Relaxed structures: Fm-3m TaC(100) on I4/mcm Cr5B3(112)

10 cells of TaC(100) on 2 of Cr5B3(112), with [011] along [11-1]; the film is strained by −1.1% and −3.0% in the plane and +0.7% along its normal. The learned potential PET-MAD placed the film on the substrate, for up to three pairs of terminations. DFT then relaxed up to 6 Å on each side of the interface, with the rest of the substrate held and the rest of the film rigid, and the same atoms of each slab alone.

The interface (48 B, 60 C, 80 Cr and 60 Ta atoms), relaxed in r2SCAN+rVV10:
248
Lattice="6.2281 0 0 0 15.2858 0 0 0 38.4" pbc="T T F"
B 4.266 1.076 7.122
B 4.266 2.751 7.122
B 4.266 8.719 7.122
B 4.266 10.394 7.122
Cr 2.36 1.913 7.222
Cr 2.36 9.556 7.222
B 1.188 0.098 7.363
Cr 0.005 1.912 7.412
B 1.188 3.731 7.365
B 1.188 7.741 7.363
Cr 0.005 9.555 7.412
B 1.188 11.374 7.365
B 4.806 5.733 7.84
B 4.806 13.376 7.84
Cr 3.174 4.392 7.971
Cr 3.174 7.074 7.973
Cr 3.174 12.035 7.971
Cr 3.174 14.717 7.973
Cr 0.836 5.734 8.201
Cr 0.836 13.377 8.201
Cr 5.489 3.856 8.455
Cr 5.489 7.611 8.453
Cr 5.489 11.499 8.455
Cr 5.489 15.254 8.453
Cr 3.937 1.911 9.102
Cr 3.937 9.554 9.102
Cr 1.57 0.623 9.359
Cr 1.569 3.197 9.358
Cr 1.57 8.266 9.359
Cr 1.569 10.84 9.358
B 6.052 1.911 9.46
B 6.052 9.554 9.46
Cr 4.668 5.732 9.992
Cr 4.668 13.375 9.992
B 3.522 3.832 10.119
B 0.379 4.83 10.105
B 0.379 6.633 10.105
B 3.522 7.633 10.118
B 3.522 11.475 10.119
B 0.379 12.473 10.105
B 0.379 14.276 10.105
B 3.522 15.276 10.118
Cr 2.344 5.733 10.272
Cr 2.344 13.376 10.272
B 0.915 1.911 10.886
B 0.915 9.554 10.886
Cr 5.463 0.575 10.995
Cr 5.462 3.245 10.995
Cr 5.463 8.218 10.995
Cr 5.462 10.888 10.995
Cr 3.075 1.912 11.247
Cr 3.075 9.555 11.247
Cr 1.541 3.83 11.654
Cr 1.541 7.636 11.656
Cr 1.541 11.473 11.654
Cr 1.541 15.278 11.656
Cr 0.034 5.732 12.045
Cr 0.034 13.375 12.045
Cr 3.847 4.422 12.262
Cr 3.847 7.042 12.262
Cr 3.847 12.065 12.262
Cr 3.847 14.685 12.262
B 2.157 5.732 12.433
B 2.157 13.375 12.433
Cr 0.771 1.911 12.994
Cr 0.771 9.554 12.994
B 5.825 0 13.145
B 2.711 1.009 13.145
B 2.711 2.813 13.145
B 5.825 3.821 13.145
B 5.825 7.643 13.145
B 2.711 8.652 13.145
B 2.711 10.456 13.145
B 5.825 11.464 13.145
Cr 4.653 1.917 13.316
Cr 4.653 9.547 13.316
B 3.256 5.732 13.848
B 3.274 13.375 13.831
Cr 1.556 4.428 14.023
Cr 1.556 7.037 14.024
Cr 1.591 12.053 14.004
Cr 1.592 14.697 14.004
Cr 5.395 13.375 14.201
Cr 5.37 5.732 14.303
Cr 3.915 0.005 14.615
Cr 3.915 11.459 14.617
Cr 3.863 3.828 14.697
Cr 3.863 7.637 14.697
Cr 2.374 1.91 15.067
Cr 2.374 9.555 15.067
Cr 6.201 0.627 15.306
Cr 6.201 10.838 15.307
Cr 6.153 3.232 15.381
Cr 6.153 8.232 15.381
B 4.501 1.922 15.491
B 4.501 9.543 15.493
Cr 3.192 13.375 15.944
Cr 3.058 5.733 15.964
B 1.923 0.025 16.13
B 1.915 3.822 16.068
B 1.917 7.644 16.068
B 1.925 11.439 16.131
B 5.127 12.466 16.125
Cr 0.823 13.374 16.108
B 5.127 14.284 16.123
B 4.99 4.81 16.287
B 4.99 6.656 16.288
Cr 0.662 5.733 16.357
Cr 3.902 0.519 16.915
Cr 3.902 10.946 16.919
B 5.562 1.869 17.04
B 5.563 9.596 17.039
Cr 3.812 3.161 17.11
Cr 3.812 8.305 17.112
Cr 1.522 1.925 17.327
Cr 1.521 9.539 17.326
Cr 0.064 11.482 17.758
Cr 0.068 15.268 17.754
Cr 5.949 3.689 17.987
Cr 5.947 7.778 17.994
B 0.774 13.374 18.014
Cr 4.869 13.378 17.992
Cr 2.144 4.505 18.058
Cr 4.421 5.732 18.125
Cr 2.143 6.96 18.058
Cr 2.381 12.146 18.162
Cr 2.38 14.602 18.161
B 0.356 5.733 18.55
C 2.496 2.746 19.026
C 2.495 8.718 19.026
Ta 4.175 1.154 19.384
Ta 4.173 10.311 19.399
C 2.625 5.732 19.59
C 5.631 5.732 19.91
C 5.617 11.818 19.858
C 5.616 14.932 19.856
Ta 1 1.207 20.037
C 5.647 2.72 19.96
C 5.648 8.743 19.961
Ta 1.001 10.254 20.036
Ta 4.033 4.086 20.121
Ta 4.032 7.376 20.122
C 2.565 11.757 20.072
C 2.566 14.996 20.071
Ta 0.863 13.374 20.191
Ta 1.006 4.167 20.286
Ta 1.006 7.295 20.287
Ta 3.957 13.377 20.262
C 0.938 1.153 22.267
C 4.056 1.161 22.272
Ta 5.589 2.655 22.299
C 4.064 4.205 22.307
Ta 2.521 5.731 22.319
Ta 5.601 5.731 22.308
C 4.064 7.258 22.308
Ta 5.59 8.808 22.297
C 0.939 10.311 22.267
C 4.056 10.302 22.267
Ta 2.506 11.792 22.299
Ta 5.587 11.792 22.309
C 0.937 13.375 22.323
Ta 2.506 14.958 22.3
Ta 5.587 14.957 22.311
Ta 2.518 2.656 22.429
C 0.935 4.204 22.401
C 0.935 7.259 22.401
Ta 2.518 8.808 22.428
C 4.052 13.375 22.37
Ta 0.935 1.145 24.528
Ta 0.93 4.202 24.532
Ta 4.059 4.194 24.521
Ta 0.931 7.261 24.532
Ta 4.059 7.269 24.52
Ta 0.935 10.319 24.528
C 5.61 11.847 24.546
Ta 0.943 13.374 24.493
Ta 4.047 13.374 24.525
C 5.61 14.902 24.547
Ta 4.053 1.131 24.573
C 2.492 2.676 24.578
C 5.608 2.668 24.564
C 2.5 5.732 24.557
C 5.606 5.732 24.552
C 2.492 8.787 24.578
C 5.608 8.795 24.564
Ta 4.053 10.333 24.573
C 2.492 11.845 24.572
C 2.492 14.903 24.572
C 0.936 1.146 26.802
C 4.05 1.146 26.802
Ta 2.493 2.675 26.802
Ta 5.607 2.675 26.802
C 0.936 4.203 26.802
C 4.05 4.203 26.802
Ta 2.493 5.732 26.802
Ta 5.607 5.732 26.802
C 0.936 7.26 26.802
C 4.05 7.26 26.802
Ta 2.493 8.789 26.802
Ta 5.607 8.789 26.802
C 0.936 10.317 26.802
C 4.05 10.317 26.802
Ta 2.493 11.846 26.802
Ta 5.607 11.846 26.802
C 0.936 13.375 26.802
C 4.05 13.375 26.802
Ta 2.493 14.903 26.802
Ta 5.607 14.903 26.802
Ta 0.936 1.147 28.984
Ta 4.05 1.147 28.984
Ta 0.936 4.205 28.984
Ta 4.05 4.205 28.984
Ta 0.936 7.262 28.984
Ta 4.05 7.262 28.984
Ta 0.936 10.319 28.984
Ta 4.05 10.319 28.984
Ta 0.936 13.376 28.984
Ta 4.05 13.376 28.984
C 2.493 2.676 29.065
C 5.607 2.676 29.065
C 2.493 5.734 29.065
C 5.607 5.734 29.065
C 2.493 8.791 29.065
C 5.607 8.791 29.065
C 2.493 11.848 29.065
C 5.607 11.848 29.065
C 2.493 14.905 29.065
C 5.607 14.905 29.065
Ta 2.497 2.68 31.136
Ta 5.611 2.68 31.136
Ta 2.497 5.737 31.136
Ta 5.611 5.737 31.136
Ta 2.497 8.795 31.136
Ta 5.611 8.795 31.136
Ta 2.497 11.852 31.136
Ta 5.611 11.852 31.136
Ta 2.497 14.909 31.136
Ta 5.611 14.909 31.136
C 0.939 1.151 31.378
C 4.053 1.151 31.378
C 0.939 4.208 31.378
C 4.053 4.208 31.378
C 0.939 7.266 31.378
C 4.053 7.266 31.378
C 0.939 10.323 31.378
C 4.053 10.323 31.378
C 0.939 13.38 31.378
C 4.053 13.38 31.378

The strained slab of Fm-3m TaC(100) alone (60 C and 60 Ta atoms), relaxed in r2SCAN+rVV10:
120
Lattice="6.2281 0 0 0 15.2858 0 0 0 25.6" pbc="T T F"
C 2.452 2.667 7.107
C 5.566 2.667 7.107
C 2.452 5.724 7.107
C 5.566 5.724 7.107
C 2.452 8.781 7.107
C 5.566 8.781 7.107
C 2.452 11.838 7.107
C 5.566 11.838 7.107
C 2.452 14.896 7.107
C 5.566 14.896 7.107
Ta 0.895 1.138 7.333
Ta 4.009 1.138 7.334
Ta 0.895 4.195 7.334
Ta 4.009 4.195 7.334
Ta 0.895 7.252 7.334
Ta 4.009 7.253 7.334
Ta 0.895 10.31 7.334
Ta 4.009 10.31 7.334
Ta 0.895 13.367 7.334
Ta 4.009 13.367 7.333
C 0.896 1.138 9.409
C 4.01 1.139 9.409
C 0.896 4.196 9.409
C 4.01 4.195 9.409
C 0.896 7.252 9.409
C 4.01 7.253 9.409
C 0.896 10.31 9.409
C 4.01 10.31 9.409
C 0.896 13.367 9.409
C 4.01 13.367 9.409
Ta 2.452 2.667 9.491
Ta 5.568 2.667 9.491
Ta 2.454 5.724 9.491
Ta 5.566 5.724 9.491
Ta 2.452 8.781 9.491
Ta 5.568 8.781 9.491
Ta 2.453 11.838 9.491
Ta 5.567 11.838 9.491
Ta 2.453 14.895 9.491
Ta 5.567 14.896 9.491
Ta 0.896 1.137 11.633
Ta 4.009 1.137 11.632
Ta 0.896 4.195 11.632
Ta 4.01 4.193 11.633
Ta 0.895 7.25 11.633
Ta 4.011 7.252 11.633
Ta 0.898 10.309 11.633
Ta 4.008 10.308 11.633
Ta 0.895 13.365 11.632
Ta 4.011 13.366 11.632
C 2.452 2.665 11.711
C 5.568 2.665 11.711
C 2.454 5.723 11.711
C 5.566 5.722 11.711
C 2.452 8.778 11.711
C 5.567 8.781 11.711
C 2.453 11.838 11.711
C 5.567 11.835 11.711
C 2.453 14.893 11.711
C 5.567 14.895 11.711
C 0.895 1.138 13.921
C 4.009 1.138 13.921
Ta 2.452 2.666 13.921
Ta 5.566 2.666 13.921
C 0.895 4.195 13.921
C 4.009 4.195 13.921
Ta 2.452 5.723 13.921
Ta 5.566 5.723 13.921
C 0.895 7.252 13.921
C 4.009 7.252 13.921
Ta 2.452 8.781 13.921
Ta 5.566 8.781 13.921
C 0.895 10.309 13.921
C 4.009 10.309 13.921
Ta 2.452 11.838 13.921
Ta 5.566 11.838 13.921
C 0.895 13.366 13.921
C 4.009 13.366 13.921
Ta 2.452 14.895 13.921
Ta 5.566 14.895 13.921
Ta 0.894 1.139 16.102
Ta 4.008 1.139 16.102
Ta 0.894 4.196 16.102
Ta 4.008 4.196 16.102
Ta 0.894 7.253 16.102
Ta 4.008 7.253 16.102
Ta 0.894 10.311 16.102
Ta 4.008 10.311 16.102
Ta 0.894 13.368 16.102
Ta 4.008 13.368 16.102
C 2.451 2.668 16.183
C 5.566 2.668 16.183
C 2.451 5.725 16.183
C 5.566 5.725 16.183
C 2.451 8.783 16.183
C 5.566 8.783 16.183
C 2.451 11.84 16.183
C 5.566 11.84 16.183
C 2.451 14.897 16.183
C 5.566 14.897 16.183
Ta 2.456 2.672 18.254
Ta 5.57 2.672 18.254
Ta 2.456 5.729 18.254
Ta 5.57 5.729 18.254
Ta 2.456 8.786 18.254
Ta 5.57 8.786 18.254
Ta 2.456 11.844 18.254
Ta 5.57 11.844 18.254
Ta 2.456 14.901 18.254
Ta 5.57 14.901 18.254
C 0.898 1.143 18.496
C 4.012 1.143 18.496
C 0.898 4.2 18.496
C 4.012 4.2 18.496
C 0.898 7.257 18.496
C 4.012 7.257 18.496
C 0.898 10.315 18.496
C 4.012 10.315 18.496
C 0.898 13.372 18.496
C 4.012 13.372 18.496

The interface (48 B, 60 C, 80 Cr and 60 Ta atoms), relaxed in r2SCAN+rVV10:
248
Lattice="6.2281 0 0 0 15.2858 0 0 0 38.4" pbc="T T F"
Cr 1.648 5.732 7.085
Cr 1.648 13.375 7.085
Cr 5.505 4.448 7.162
B 3.849 5.733 7.169
Cr 5.503 7.016 7.164
Cr 5.505 12.091 7.162
B 3.849 13.376 7.169
Cr 5.503 14.659 7.164
B 4.306 1.051 7.789
B 4.309 2.771 7.788
B 4.306 8.694 7.789
B 4.309 10.414 7.788
B 1.113 0.047 7.946
B 1.112 3.775 7.948
B 1.113 7.689 7.946
B 1.112 11.418 7.948
Cr 2.353 1.911 8.018
Cr 2.353 9.554 8.018
Cr 0.001 1.911 8.099
Cr 0.001 9.554 8.099
Cr 3.136 4.359 8.607
B 4.806 5.731 8.627
Cr 3.136 7.106 8.608
Cr 3.136 12.002 8.607
B 4.806 13.374 8.627
Cr 3.136 14.749 8.608
Cr 0.792 5.732 8.982
Cr 0.792 13.376 8.982
Cr 5.45 0.008 9.348
Cr 5.45 7.651 9.348
Cr 5.45 3.815 9.352
Cr 5.45 11.457 9.352
Cr 3.948 1.912 9.792
Cr 3.948 9.555 9.792
Cr 1.524 0.603 10.042
Cr 1.525 3.218 10.042
Cr 1.524 8.246 10.042
Cr 1.525 10.861 10.042
B 6.057 1.911 10.196
B 6.057 9.554 10.196
Cr 4.658 5.732 10.74
Cr 4.658 13.375 10.74
B 3.501 7.64 10.85
B 3.501 15.283 10.85
B 3.5 3.825 10.85
B 0.371 4.826 10.894
B 0.37 6.637 10.894
B 3.5 11.468 10.85
B 0.371 12.469 10.894
B 0.37 14.28 10.894
Cr 2.323 5.733 11.032
Cr 2.323 13.376 11.032
B 0.923 1.911 11.612
B 0.923 9.554 11.612
Cr 5.458 0.601 11.77
Cr 5.458 3.221 11.77
Cr 5.458 8.243 11.77
Cr 5.458 10.864 11.77
Cr 3.043 1.911 11.987
Cr 3.043 9.554 11.987
Cr 1.539 0 12.396
Cr 1.539 3.821 12.396
Cr 1.539 7.643 12.396
Cr 1.539 11.464 12.396
Cr 0.034 5.732 12.804
Cr 0.034 13.375 12.804
Cr 3.847 4.422 13.021
Cr 3.847 7.042 13.021
Cr 3.847 12.065 13.021
Cr 3.847 14.685 13.021
B 2.157 5.732 13.192
B 2.157 13.375 13.192
Cr 0.769 1.915 13.759
Cr 0.769 9.55 13.759
B 2.724 1.01 13.901
B 2.719 2.819 13.905
B 5.816 3.834 13.906
B 5.816 7.63 13.906
B 2.719 8.646 13.905
B 2.724 10.454 13.901
B 5.819 11.473 13.895
B 5.819 15.277 13.895
Cr 4.651 1.912 14.079
Cr 4.651 9.553 14.079
B 3.258 5.732 14.603
B 3.261 13.375 14.6
Cr 1.565 12.054 14.735
Cr 1.565 14.697 14.735
Cr 1.551 4.411 14.767
Cr 1.551 7.053 14.767
Cr 5.396 13.375 15.04
Cr 5.402 5.732 15.073
Cr 3.885 11.486 15.436
Cr 3.885 15.264 15.436
Cr 3.875 3.828 15.462
Cr 3.875 7.637 15.462
Cr 2.383 1.919 15.815
Cr 2.383 9.545 15.815
Cr 6.169 0.596 16.001
Cr 6.137 3.206 16.028
Cr 6.136 8.258 16.028
Cr 6.168 10.869 16.001
B 4.461 1.872 16.307
B 4.461 9.592 16.307
Cr 3.117 5.732 16.663
Cr 3.134 13.375 16.692
B 2.006 -0.001 16.786
B 2.006 11.466 16.786
B 1.992 3.862 16.888
B 1.992 7.603 16.888
Cr 0.812 13.375 16.927
Cr 0.702 5.732 16.988
B 4.97 4.829 17.095
B 4.97 6.635 17.095
B 5.09 12.5 17.066
B 5.091 14.25 17.066
B 5.545 1.812 17.698
B 5.545 9.652 17.698
Cr 3.904 0.414 17.922
Cr 1.411 1.963 17.884
Cr 3.912 3.124 17.932
Cr 3.912 8.34 17.933
Cr 1.411 9.501 17.884
Cr 3.904 11.051 17.923
Cr 0.24 3.862 18.28
Cr 0.241 7.602 18.28
Cr 0.441 11.515 18.253
Cr 0.441 15.236 18.253
C 0.542 5.732 19.202
Ta 5.099 13.375 19.468
C 3.668 11.809 19.897
C 3.668 14.941 19.897
C 0.608 2.757 20.009
C 0.608 8.708 20.009
Ta 2.07 13.375 20.029
Ta 5.252 1.274 20.113
C 3.677 2.792 20.054
C 3.654 5.732 20.125
C 3.677 8.672 20.053
Ta 5.252 10.19 20.113
C 0.499 11.855 20.123
C 0.499 14.895 20.123
Ta 2.177 1.159 20.195
Ta 2.15 4.259 20.16
Ta 2.15 7.206 20.161
Ta 2.176 10.305 20.195
Ta 5.164 4.294 20.308
Ta 5.164 7.171 20.308
C 2.117 13.375 22.226
C 5.217 13.375 22.233
C 2.115 1.154 22.331
C 5.228 1.153 22.324
Ta 0.567 2.696 22.325
C 2.11 4.204 22.336
C 2.11 7.261 22.336
Ta 0.567 8.769 22.325
C 2.115 10.311 22.331
C 5.228 10.311 22.324
Ta 0.54 11.861 22.305
Ta 3.693 11.868 22.277
Ta 0.54 14.889 22.305
Ta 3.693 14.883 22.277
Ta 3.663 2.683 22.354
C 5.223 4.199 22.423
Ta 3.64 5.732 22.439
C 5.223 7.266 22.423
Ta 3.663 8.782 22.354
Ta 0.557 5.732 22.485
Ta 2.099 1.115 24.527
Ta 2.099 10.35 24.527
Ta 2.098 13.375 24.512
Ta 5.229 1.129 24.557
C 0.552 2.664 24.591
C 3.665 2.662 24.59
Ta 2.107 4.191 24.575
Ta 5.224 4.197 24.578
C 0.549 5.732 24.63
C 3.665 5.732 24.636
Ta 2.107 7.274 24.575
Ta 5.224 7.268 24.578
C 0.552 8.8 24.591
C 3.665 8.803 24.59
Ta 5.229 10.336 24.557
C 0.548 11.855 24.59
C 3.667 11.856 24.553
Ta 5.234 13.375 24.572
C 0.548 14.896 24.59
C 3.667 14.895 24.553
C 2.108 1.147 26.825
C 5.223 1.147 26.825
Ta 0.551 2.676 26.825
Ta 3.665 2.676 26.825
C 2.108 4.204 26.825
C 5.223 4.204 26.825
Ta 0.551 5.733 26.825
Ta 3.665 5.733 26.825
C 2.108 7.261 26.825
C 5.223 7.261 26.825
Ta 0.551 8.79 26.825
Ta 3.665 8.79 26.825
C 2.108 10.319 26.825
C 5.223 10.319 26.825
Ta 0.551 11.847 26.825
Ta 3.665 11.847 26.825
C 2.108 13.376 26.825
C 5.223 13.376 26.825
Ta 0.551 14.904 26.825
Ta 3.665 14.904 26.825
Ta 2.108 1.148 29.007
Ta 5.222 1.148 29.007
Ta 2.108 4.206 29.007
Ta 5.222 4.206 29.007
Ta 2.108 7.263 29.007
Ta 5.222 7.263 29.007
Ta 2.108 10.32 29.007
Ta 5.222 10.32 29.007
Ta 2.108 13.377 29.007
Ta 5.222 13.377 29.007
C 0.551 2.678 29.087
C 3.665 2.678 29.087
C 0.551 5.735 29.087
C 3.665 5.735 29.087
C 0.551 8.792 29.087
C 3.665 8.792 29.087
C 0.551 11.849 29.087
C 3.665 11.849 29.087
C 0.551 14.906 29.087
C 3.665 14.906 29.087
Ta 0.555 2.681 31.158
Ta 3.669 2.681 31.158
Ta 0.555 5.739 31.158
Ta 3.669 5.739 31.158
Ta 0.555 8.796 31.158
Ta 3.669 8.796 31.158
Ta 0.555 11.853 31.158
Ta 3.669 11.853 31.158
Ta 0.555 14.91 31.158
Ta 3.669 14.91 31.158
C 2.111 1.152 31.4
C 5.226 1.152 31.4
C 2.111 4.21 31.4
C 5.226 4.21 31.4
C 2.111 7.267 31.4
C 5.226 7.267 31.4
C 2.111 10.324 31.4
C 5.226 10.324 31.4
C 2.111 13.381 31.4
C 5.226 13.381 31.4

The interface (48 B, 60 C, 80 Cr and 60 Ta atoms), relaxed in r2SCAN+rVV10:
248
Lattice="6.2281 0 0 0 15.2858 0 0 0 38.4" pbc="T T F"
B 2.558 1.91 6.923
B 2.558 9.553 6.923
Cr 0.762 0.754 7.286
Cr 0.762 3.066 7.285
Cr 0.762 8.397 7.286
Cr 0.762 10.709 7.285
Cr 4.696 1.914 7.422
Cr 4.696 9.557 7.422
Cr 2.989 0.036 7.784
Cr 2.985 3.787 7.786
Cr 2.989 7.679 7.784
Cr 2.985 11.43 7.786
Cr 1.564 5.731 8.188
Cr 1.564 13.374 8.188
Cr 5.437 4.384 8.408
B 3.757 5.733 8.365
Cr 5.438 7.082 8.406
Cr 5.437 12.027 8.408
B 3.757 13.376 8.365
Cr 5.438 14.725 8.406
Cr 2.357 1.91 9.104
Cr 2.357 9.553 9.104
B 1.153 0.01 9.27
B 4.277 1.006 9.252
B 4.276 2.817 9.253
B 1.153 3.811 9.268
B 1.153 7.653 9.27
B 4.277 8.648 9.252
B 4.276 10.46 9.253
B 1.153 11.453 9.268
Cr 6.21 1.912 9.445
Cr 6.21 9.555 9.445
B 4.809 5.733 9.928
B 4.809 13.376 9.928
Cr 3.122 4.441 10.092
Cr 3.122 7.024 10.092
Cr 3.122 12.084 10.092
Cr 3.122 14.667 10.092
Cr 0.743 5.733 10.322
Cr 0.743 13.376 10.322
Cr 5.431 3.829 10.747
Cr 5.431 7.638 10.746
Cr 5.431 11.472 10.747
Cr 5.431 15.281 10.746
Cr 3.929 1.911 11.16
Cr 3.929 9.554 11.16
Cr 1.514 0.599 11.376
Cr 1.515 3.222 11.376
Cr 1.514 8.242 11.376
Cr 1.515 10.864 11.376
B 6.048 1.911 11.556
B 6.048 9.554 11.556
Cr 4.654 5.732 12.096
Cr 4.654 13.375 12.096
B 3.48 0 12.248
B 3.48 3.821 12.248
B 0.366 4.83 12.248
B 0.366 6.634 12.248
B 3.48 7.643 12.248
B 3.48 11.464 12.248
B 0.366 12.473 12.248
B 0.366 14.277 12.248
Cr 2.307 5.732 12.399
Cr 2.307 13.375 12.399
B 0.92 1.911 12.96
B 0.92 9.554 12.96
Cr 5.458 0.601 13.131
Cr 5.458 3.221 13.131
Cr 5.458 8.243 13.131
Cr 5.458 10.864 13.131
Cr 3.043 1.911 13.348
Cr 3.043 9.554 13.348
Cr 1.54 3.83 13.727
Cr 1.54 15.278 13.727
Cr 1.525 7.656 13.773
Cr 1.525 11.451 13.773
Cr 0.033 5.745 14.144
Cr 0.033 13.362 14.144
Cr 3.848 4.421 14.407
Cr 3.856 7.077 14.427
Cr 3.856 12.031 14.427
Cr 3.848 14.687 14.407
B 2.169 5.76 14.539
B 2.169 13.347 14.539
Cr 0.769 1.911 15.093
B 2.702 1.009 15.242
B 2.702 2.812 15.242
Cr 0.758 9.554 15.165
B 5.814 0.016 15.256
Cr 4.634 1.911 15.35
B 5.814 3.805 15.256
B 5.831 7.66 15.322
B 2.707 8.652 15.304
B 2.707 10.456 15.304
B 5.831 11.447 15.322
Cr 4.655 9.554 15.48
Cr 1.562 4.431 16.047
B 3.251 5.74 15.972
B 3.251 13.367 15.972
Cr 1.562 14.676 16.047
Cr 1.558 7.036 16.168
Cr 1.558 12.071 16.168
Cr 5.369 5.721 16.299
Cr 5.369 13.386 16.299
Cr 3.849 0.046 16.81
Cr 3.849 3.776 16.81
Cr 3.909 7.661 16.853
Cr 3.909 11.447 16.853
Cr 2.298 1.911 17.136
Cr 2.384 9.553 17.214
Cr 6.138 0.657 17.334
Cr 6.138 3.164 17.334
B 4.478 1.911 17.512
B 4.535 9.554 17.718
B 1.94 0.018 17.94
B 1.94 3.803 17.939
Cr 6.208 8.194 17.862
Cr 6.209 10.913 17.864
B 5.088 6.501 18.126
B 2.061 7.524 18.115
B 2.061 11.583 18.115
B 5.089 12.606 18.126
B 5.072 4.753 18.165
Cr 3.165 5.61 18.166
Cr 3.166 13.497 18.167
B 5.072 14.355 18.165
Cr 0.718 5.473 18.375
Cr 0.718 13.634 18.375
Ta 1.99 9.553 19.74
Ta 1.967 0.377 20.216
C 0.41 1.91 20.237
Ta 1.967 3.444 20.215
C 0.415 11.007 20.25
Ta 5.088 0.396 20.31
C 3.546 1.91 20.27
Ta 5.088 3.424 20.31
C 0.463 5.037 20.332
C 3.514 5.023 20.257
Ta 5.083 6.54 20.332
C 0.415 8.099 20.251
Ta 5.061 9.553 20.298
Ta 5.083 12.566 20.333
C 0.463 14.069 20.333
C 3.514 14.083 20.258
Ta 1.999 6.635 20.436
C 3.52 8.096 20.429
C 3.52 11.01 20.429
Ta 1.999 12.471 20.436
C 1.974 0.376 22.496
C 5.09 0.373 22.471
C 1.974 3.444 22.496
C 5.09 3.447 22.471
Ta 0.416 4.98 22.5
Ta 3.527 4.976 22.537
C 5.084 6.51 22.546
C 5.088 9.553 22.54
C 5.084 12.596 22.546
Ta 0.416 14.126 22.5
Ta 3.527 14.13 22.537
Ta 0.416 1.91 22.55
Ta 3.534 1.91 22.577
C 1.972 6.506 22.598
Ta 0.415 8.049 22.607
Ta 3.513 8.057 22.617
C 1.958 9.553 22.575
Ta 3.513 11.048 22.617
Ta 0.415 11.056 22.607
C 1.972 12.599 22.598
Ta 5.086 0.392 24.732
Ta 5.086 3.429 24.732
Ta 1.975 0.388 24.769
C 0.419 1.91 24.811
C 3.526 1.91 24.821
Ta 1.975 3.432 24.769
C 0.416 4.964 24.8
C 3.53 4.964 24.804
Ta 1.97 6.493 24.793
Ta 5.082 6.495 24.777
C 0.414 8.024 24.828
Ta 1.97 9.553 24.827
Ta 5.083 9.553 24.802
C 0.414 11.082 24.828
Ta 1.97 12.613 24.793
Ta 5.082 12.611 24.776
C 0.416 14.142 24.8
C 3.53 14.142 24.804
C 3.528 8.024 24.852
C 3.528 11.082 24.852
C 1.973 0.382 27.05
C 5.087 0.382 27.05
Ta 0.415 1.91 27.05
Ta 3.53 1.91 27.05
C 1.973 3.439 27.05
C 5.087 3.439 27.05
Ta 0.415 4.968 27.05
Ta 3.53 4.968 27.05
C 1.973 6.496 27.05
C 5.087 6.496 27.05
Ta 0.415 8.025 27.05
Ta 3.53 8.025 27.05
C 1.973 9.553 27.05
C 5.087 9.553 27.05
Ta 0.415 11.082 27.05
Ta 3.53 11.082 27.05
C 1.973 12.61 27.05
C 5.087 12.61 27.05
Ta 0.415 14.139 27.05
Ta 3.53 14.139 27.05
Ta 1.972 0.383 29.231
Ta 5.086 0.383 29.231
Ta 1.972 3.44 29.231
Ta 5.086 3.44 29.231
Ta 1.972 6.498 29.231
Ta 5.086 6.498 29.231
Ta 1.972 9.555 29.231
Ta 5.086 9.555 29.231
Ta 1.972 12.612 29.231
Ta 5.086 12.612 29.231
C 0.415 1.912 29.312
C 3.529 1.912 29.312
C 0.415 4.969 29.312
C 3.529 4.969 29.312
C 0.415 8.027 29.312
C 3.529 8.027 29.312
C 0.415 11.084 29.312
C 3.529 11.084 29.312
C 0.415 14.141 29.312
C 3.529 14.141 29.312
Ta 0.419 1.916 31.383
Ta 3.533 1.916 31.383
Ta 0.419 4.973 31.383
Ta 3.533 4.973 31.383
Ta 0.419 8.03 31.383
Ta 3.533 8.03 31.383
Ta 0.419 11.088 31.383
Ta 3.533 11.088 31.383
Ta 0.419 14.145 31.383
Ta 3.533 14.145 31.383
C 1.976 0.387 31.625
C 5.09 0.387 31.625
C 1.976 3.444 31.625
C 5.09 3.444 31.625
C 1.976 6.501 31.625
C 5.09 6.501 31.625
C 1.976 9.559 31.625
C 5.09 9.559 31.625
C 1.976 12.616 31.625
C 5.09 12.616 31.625
